Computed properties of VNO2Cl6 (Cmmm)

VNO2Cl6 was derived from VNO2F6 (Cmmm; itself a constructed crystal) by replacing F by Cl.

Method
HSE06+D3: hybrid DFT (VASP), gave the structure
r2SCAN+D3(BJ): meta-GGA DFT (VASP), relaxed for itself
LDA+U: local-orbital DFT (SIESTA; U = 2.5 eV on V 3d), relaxed for itself
MACE-MPA-0+D3(BJ): machine-learned potential, relaxed for itself

Computing times, on virtual CPUs of a shared AMD EPYC server
Method | k-points | One run
HSE06+D3 (VASP) | 3×3×3 | not given
r2SCAN+D3(BJ) (VASP) | 5×5×4 | not given
LDA+U (SIESTA) | 5×5×4 | 95 s on 1 CPU
r2SCAN+rVV10 (VASP) | 5×5×4 | not given
r2SCAN-L (VASP) | 5×5×4 | not given
DD-r2SCANH (VASP) | 3×3×2 | not given
MACE-MPA-0+D3(BJ) | n/a | under 1 s on 1 CPU
One run is the wall time to compute the 10-atom cell from scratch, at fixed geometry with those k-points, plus any analysis of its bands, orbitals and charges, which differs between methods. One run of DD-r2SCANH (VASP) leaves out the run for its permittivity. Semilocal runs correct the energies, forces and stresses of HSE06+D3 (VASP) for a coarse k-mesh, and a single run's time leaves them out.

A machine-learned potential finds that this structure, once disturbed, distorts and gains at least 35 meV per atom. HSE06+D3 (VASP): In tests on layered crystals, this functional mostly had a layer's own lattice within 1%, but put the layers 2 to 3% too far apart. The HSE06+D3 k-mesh is coarse, which can put its gap about 0.05 eV off.

Structure
data_VNO2Cl6
_symmetry_space_group_name_H-M 'Cmmm'
_symmetry_Int_Tables_number 65
_cell_length_a 7.747
_cell_length_b 8.83
_cell_length_c 6.598
_cell_angle_alpha 90
_cell_angle_beta 90
_cell_angle_gamma 90
loop_
_atom_site_label
_atom_site_fract_x
_atom_site_fract_y
_atom_site_fract_z
N1 0 0.5 0.5
O1 0.3547 0 0.5
Cl1 0.2866 0 0
Cl2 0 0.1796 0.2422
V1 0 0 0

V has 6 Cl at 2.22 to 2.25 Å.

Stability
At 0 K, MACE-MPA-0+D3(BJ) finds it unstable, with imaginary vibration at the zone centre (down to 395i cm⁻¹).

Properties
Property | Method and value
Band gap (eV) | HSE06+D3 gives 1.79, r2SCAN+D3(BJ) gives 0.80, LDA+U gives 0.36
Formation energy (eV/atom) | r2SCAN+D3(BJ) gives −0.701
Volume per atom (Å³) | HSE06+D3 gives 22.57, r2SCAN+D3(BJ) gives 21.19, LDA+U gives 18.39, MACE-MPA-0+D3(BJ) gives 25.12